Relaxed surfaces of MoMg3N4 (P1)

Miller indices refer to the conventional cell with roughly a = 5.3 Å, b = 6.8 Å, c = 7.5 Å, alpha = 111.4°, beta = 90.0°, gamma = 75.0°. A slab's termination, or an adsorbate's site, needn't be the most stable one. Unless it was free, the lattice is the bulk crystal's, which may come from another functional.

A (13-2) slab (45 Mg, 15 Mo and 60 N atoms), relaxed in r2SCAN with the first 24 atoms held:
120
Lattice="8.7349 0 0 -0.1063 12.8141 0 0 0 23.8828" pbc="T T F"
N 8.694 0.027 11.683
Mo 4.454 10.753 11.695
N 4.268 4.322 11.82
N 6.496 6.297 11.83
Mg 6.502 8.48 11.848
Mg 6.541 0.109 11.888
Mg 4.382 2.102 11.866
Mg 8.689 2.116 11.898
N 6.499 2.315 11.87
N 8.608 4.297 11.878
Mg 2.038 4.395 11.923
Mg 4.292 6.514 11.915
Mg 8.676 6.474 11.912
N 2.094 6.614 11.897
N 0.024 8.601 11.912
N 2.137 10.554 11.888
N 6.317 10.677 11.872
Mg 8.599 10.731 11.915
N 4.227 12.692 11.898
N 2.148 2.133 12.042
Mo 6.748 4.292 12.01
N 4.179 8.659 11.962
Mg 2.073 12.741 11.972
Mo 1.949 8.601 12.2
N 0.099 8.557 7.433
N 2.126 10.565 7.45
Mg -0.037 10.659 7.438
N 4.511 0.049 7.544
N 6.77 1.937 7.453
N 1.944 2.07 7.458
N 8.659 4.127 7.502
Mg 2.191 4.353 7.51
Mg 0.019 6.433 7.453
Mg 4.246 6.412 7.537
N 2.109 6.538 7.47
N 4.174 8.538 7.475
Mg 6.44 8.628 7.482
Mg 4.237 10.621 7.471
N 6.504 10.881 7.475
Mg 2.107 12.731 7.491
Mg 4.25 2.184 7.629
Mg 6.437 4.169 7.573
N 4.338 4.25 7.725
N 6.52 6.359 7.672
Mo 2.088 8.537 7.71
N 8.701 0.047 7.754
Mo 0.08 2.278 7.786
Mo 6.266 12.776 7.801
Mo 6.672 6.472 9.496
N 6.537 0.026 9.644
N 2.096 8.547 9.599
Mg 4.281 0.104 9.749
N 0.012 2.158 9.66
Mg 6.448 2.226 9.747
Mg -0.02 4.317 9.714
N 4.392 6.289 9.734
N 8.555 6.404 9.703
Mg 2.068 6.468 9.74
N 6.476 8.41 9.696
Mg 4.295 8.463 9.676
Mg -0.068 8.59 9.674
Mg 2.149 10.624 9.702
Mg 6.473 10.601 9.67
N 8.629 10.764 9.709
Mo 0.12 12.602 9.712
N 1.986 12.79 9.715
Mg 2.2 2.14 9.764
N 4.306 2.246 9.755
N 2.205 4.325 9.771
Mo 4.089 4.364 9.834
N 6.518 4.375 9.919
N 4.286 10.667 9.855
Mo 2.288 2.275 13.866
Mg 4.269 4.395 13.953
N 2.029 8.617 14.039
Mg 4.322 12.76 14.018
N 6.611 0.082 14.115
N 0.096 2.027 14.085
N 4.165 2.139 14.08
Mg 6.468 2.16 14.092
N 2.108 4.159 14.118
N 6.489 4.307 14.088
Mg 2.157 6.409 14.065
Mg 6.445 6.461 14.052
N 4.266 6.584 14.068
N 6.36 8.574 14.091
Mg 8.539 8.681 14.131
N 4.246 10.564 14.06
Mg 2.068 10.752 14.107
N 8.625 10.914 14.097
N 2.169 0.087 14.211
Mg -0.009 4.21 14.163
N 8.66 6.425 14.184
Mo 4.494 8.594 14.222
Mg 6.431 10.727 14.237
Mo 8.49 0.023 14.359
Mo 0.065 6.47 16.025
Mo 2.43 0.049 16.115
Mo 6.346 4.32 16.055
N 4.18 8.558 16.113
N 8.645 0.089 16.155
Mg 4.234 6.445 16.213
N 4.257 0.078 16.263
Mg 4.332 2.229 16.271
Mg 8.672 2.253 16.318
N 6.51 2.394 16.347
Mg 2.076 4.233 16.323
N 4.458 4.346 16.28
N 8.551 4.423 16.334
N 1.937 6.379 16.294
N 8.615 8.384 16.321
Mg 2.032 8.629 16.265
Mg 4.344 10.681 16.326
N 2.112 1.985 16.433
N 6.566 6.264 16.357
Mg 6.492 8.607 16.435
N 6.417 10.716 16.441
Mg 8.512 10.694 16.385
N 1.992 10.994 16.431
Mg 6.333 12.801 16.398

A (101) slab (27 Mg, 9 Mo and 36 N atoms), relaxed in r2SCAN with the first 24 atoms held:
72
Lattice="6.9339 0 0 2.7184 8.3011 0 0 0 25.5059" pbc="T T F"
N 4.907 0.642 11.561
N 0.668 2.002 11.577
Mg 2.811 1.264 11.667
N 3.63 3.304 11.682
N 6.194 4.619 11.685
Mg 4.158 5.481 11.652
Mg 6.945 6.774 11.738
Mo 5.446 2.904 11.762
Mg 1.426 4.047 11.753
Mg 2.783 8.181 11.793
N 2.083 6.098 11.893
N 4.822 7.492 11.866
Mg 4.982 0.55 13.748
N 5.582 2.62 13.7
N 2.782 1.188 13.847
Mg 0.703 1.996 13.759
Mo 5.047 7.681 13.841
Mg 3.499 3.231 13.945
N 1.468 4.122 13.879
Mg 6.261 4.721 13.93
N 4.094 5.382 13.872
Mo 2.34 5.861 13.877
N 6.736 6.831 13.85
N 2.809 8.054 13.937
N 3.54 3.557 7.347
Mg 1.373 4.148 7.317
N 2.271 6.09 7.329
N 4.802 7.391 7.348
Mg 2.804 1.235 7.428
N 6.104 4.827 7.368
Mg 6.86 6.809 7.38
Mg 2.82 8.157 7.362
Mg 5.544 2.734 7.451
N 0.661 2.007 7.595
Mo 4.114 5.417 7.608
N 4.87 0.657 7.657
Mo 5.134 0.345 9.532
Mo 0.899 2.201 9.479
Mg 3.552 3.319 9.504
Mg 6.247 4.816 9.503
N 4.14 5.443 9.525
Mg 4.834 7.536 9.529
N 2.591 1.341 9.571
N 1.356 4.006 9.575
Mg 2.07 6.044 9.556
N 6.987 6.925 9.615
N 2.684 8.177 9.586
N 5.619 2.563 9.717
Mg 5.628 2.605 15.834
N 2.105 6.103 15.918
Mg 6.962 6.814 15.935
N 4.796 7.511 15.944
Mo 6.911 0.064 16.021
N 5.064 0.49 15.99
Mg 2.833 1.208 16.026
N 0.703 1.823 16.001
Mg 1.416 3.997 16.017
Mg 4.159 5.466 16.046
N 3.551 3.257 16.139
N 6.229 4.723 16.119
Mo 3.823 3.11 17.988
Mo 6.342 4.897 17.971
N 2.775 8.088 18.036
Mg 2.159 6.027 18.094
Mg 4.808 7.584 18.1
Mg 4.932 0.411 18.166
Mg 0.74 1.956 18.193
N 5.538 2.582 18.155
N 6.78 6.69 18.198
N 2.877 1.457 18.307
N 7.997 4.081 18.258
N 4.202 5.059 18.324
